Relaxed structures: Fm-3m ErAs(100) on Fm-3m HfN(100)

5 cells of ErAs(100) on 8 of HfN(100), with [031] along [001]; the film is strained by −0.5% and −0.5% in the plane and +0.4% along its normal. The learned potential PET-MAD placed the film on the substrate, for up to three pairs of terminations. DFT then relaxed up to 6 Å on each side of the interface, with the rest of the substrate held and the rest of the film rigid, and the same atoms of each slab alone.

The interface (25 As, 25 Er, 48 Hf and 48 N atoms), relaxed in r2SCAN+rVV10:
146
Lattice="6.3839 6.3839 0 -6.3839 6.3839 0 0 0 40.32" pbc="T T F"
N -3.185 3.192 7.151
N 0.007 3.192 7.151
N -6.377 6.384 7.151
N -3.185 6.384 7.151
N 0.007 6.384 7.151
N 3.198 6.384 7.151
N -3.185 9.576 7.151
N 0.007 9.576 7.151
Hf -1.591 1.596 7.352
Hf -4.783 4.788 7.352
Hf -1.591 4.788 7.352
Hf 1.601 4.788 7.352
Hf -4.783 7.98 7.352
Hf -1.591 7.98 7.352
Hf 1.601 7.98 7.352
Hf -1.591 11.172 7.352
N -1.592 1.595 9.49
Hf -3.19 3.191 9.512
Hf 0.002 3.191 9.512
N -4.784 4.787 9.49
N -1.592 4.787 9.49
N 1.6 4.787 9.49
Hf -6.382 6.383 9.512
Hf -3.19 6.383 9.512
Hf 0.002 6.383 9.512
Hf 3.194 6.383 9.512
N -4.784 7.979 9.49
N -1.592 7.979 9.49
N 1.6 7.979 9.49
Hf -3.19 9.575 9.512
Hf 0.002 9.575 9.512
N -1.592 11.171 9.49
N 0 0 11.763
Hf -1.596 1.596 11.763
Hf 1.596 1.596 11.763
N -3.192 3.192 11.763
N 0 3.192 11.763
N 3.192 3.192 11.763
Hf -4.788 4.788 11.763
Hf -1.596 4.788 11.763
Hf 1.596 4.788 11.763
Hf 4.788 4.788 11.763
N -3.192 6.384 11.763
N 0 6.384 11.763
N 3.192 6.384 11.763
Hf -1.596 7.98 11.763
Hf 1.596 7.98 11.763
N 0 9.576 11.763
N -1.595 1.603 13.947
N 1.595 1.606 13.949
N -4.781 4.788 13.925
N 4.778 4.789 13.928
N -1.598 7.972 13.949
N 1.593 7.972 13.949
N -1.589 4.787 13.98
N 1.588 4.79 13.984
Hf 6.378 6.378 14.034
Hf 0.006 9.582 14.034
Hf -3.196 3.2 14.055
Hf -0.005 3.197 14.059
Hf 3.193 3.196 14.052
Hf -3.196 6.38 14.051
Hf 0.003 6.38 14.059
Hf 3.193 6.377 14.056
Hf -1.616 1.622 16.232
Hf 1.571 1.618 16.235
Hf -4.771 4.814 16.18
Hf -1.578 7.962 16.235
Hf 1.614 7.953 16.233
Hf -1.618 11.145 16.187
Hf -1.579 4.818 16.279
Hf 1.575 4.764 16.283
N 6.366 6.384 16.341
N 0.014 9.576 16.342
N -3.192 3.212 16.388
N -0.027 3.194 16.414
N -3.202 6.404 16.386
N 0.022 6.386 16.415
N 3.19 6.365 16.388
N -3.189 9.56 16.387
N 1.541 1.596 18.446
N -4.803 4.824 18.364
N -1.55 7.982 18.445
N -1.584 11.133 18.375
Hf 6.331 6.347 18.451
N 1.63 7.99 18.461
N 4.753 7.971 18.452
Hf 0.052 9.608 18.453
Hf -3.232 3.234 18.556
N -1.618 4.845 18.63
Hf 3.235 6.35 18.568
Hf -3.248 6.44 18.57
Hf -3.147 9.521 18.58
Hf -0.044 3.145 18.679
N 1.61 4.738 18.655
Hf 0.031 6.434 18.682
As 4.44 5.574 21.319
As -3.222 8.029 21.263
As 1.858 10.496 21.32
As -0.615 2.88 21.413
As 0.522 6.785 21.418
Er 1.865 4.311 21.482
Er -1.944 5.357 21.51
Er -5.721 6.763 21.68
Er 3.137 8.029 21.695
Er -0.739 9.309 21.685
As 1.881 4.199 24.309
As -1.965 5.477 24.316
Er -3.234 8.032 24.349
Er -0.664 2.951 24.36
Er 4.408 5.48 24.363
As -5.783 6.748 24.367
Er 0.583 6.723 24.361
As 3.15 8.03 24.383
As -0.684 9.312 24.369
Er 1.89 10.581 24.366
As -0.68 2.922 27.203
Er 1.873 4.199 27.203
Er -1.957 5.476 27.203
As 4.427 5.476 27.203
Er -5.787 6.753 27.203
As 0.597 6.753 27.203
As -3.234 8.03 27.203
Er 3.15 8.03 27.203
Er -0.68 9.306 27.203
As 1.873 10.583 27.203
Er -0.682 2.925 30.128
As 1.87 4.203 30.096
As -1.961 5.48 30.096
Er 4.425 5.479 30.128
As -5.791 6.756 30.096
Er 0.594 6.755 30.128
Er -3.236 8.032 30.128
As 3.146 8.033 30.096
As -0.684 9.31 30.096
Er 1.871 10.586 30.128
Er 1.869 4.204 32.934
Er -1.961 5.481 32.934
Er -5.791 6.758 32.934
Er 3.146 8.034 32.934
Er -0.684 9.311 32.934
As -0.683 2.927 33.085
As 4.425 5.481 33.085
As 0.594 6.757 33.085
As -3.236 8.034 33.085
As 1.871 10.588 33.085

The strained slab of Fm-3m ErAs(100) alone (25 As and 25 Er atoms), relaxed in r2SCAN+rVV10:
50
Lattice="6.3839 6.3839 0 -6.3839 6.3839 0 0 0 25.6" pbc="T T F"
As -0.68 2.927 7.002
As 4.427 5.481 7.002
As 0.597 6.757 7.002
As -3.234 8.034 7.002
As 1.874 10.588 7.002
Er 1.874 4.204 7.167
Er -1.957 5.481 7.167
Er -5.787 6.757 7.167
Er 3.15 8.034 7.167
Er -0.68 9.311 7.167
Er -0.68 2.927 9.918
As 1.874 4.204 9.95
As -1.957 5.481 9.95
Er 4.427 5.48 9.918
As -5.787 6.757 9.95
Er 0.597 6.757 9.918
Er -3.233 8.034 9.918
As 3.15 8.034 9.95
As -0.68 9.311 9.95
Er 1.874 10.588 9.918
As -0.679 2.926 12.8
Er 1.874 4.203 12.8
Er -1.956 5.48 12.8
As 4.428 5.48 12.8
Er -5.787 6.757 12.8
As 0.597 6.757 12.8
As -3.233 8.034 12.8
Er 3.151 8.034 12.8
Er -0.679 9.31 12.8
As 1.874 10.587 12.8
Er -0.682 2.929 15.725
As 1.87 4.207 15.693
As -1.96 5.484 15.693
Er 4.425 5.482 15.725
As -5.79 6.761 15.693
Er 0.595 6.759 15.725
Er -3.235 8.036 15.725
As 3.147 8.037 15.693
As -0.683 9.314 15.693
Er 1.872 10.59 15.725
Er 1.87 4.208 18.531
Er -1.96 5.485 18.531
Er -5.791 6.762 18.531
Er 3.147 8.038 18.531
Er -0.684 9.315 18.531
As -0.682 2.931 18.682
As 4.425 5.484 18.682
As 0.595 6.761 18.682
As -3.236 8.038 18.682
As 1.872 10.592 18.682
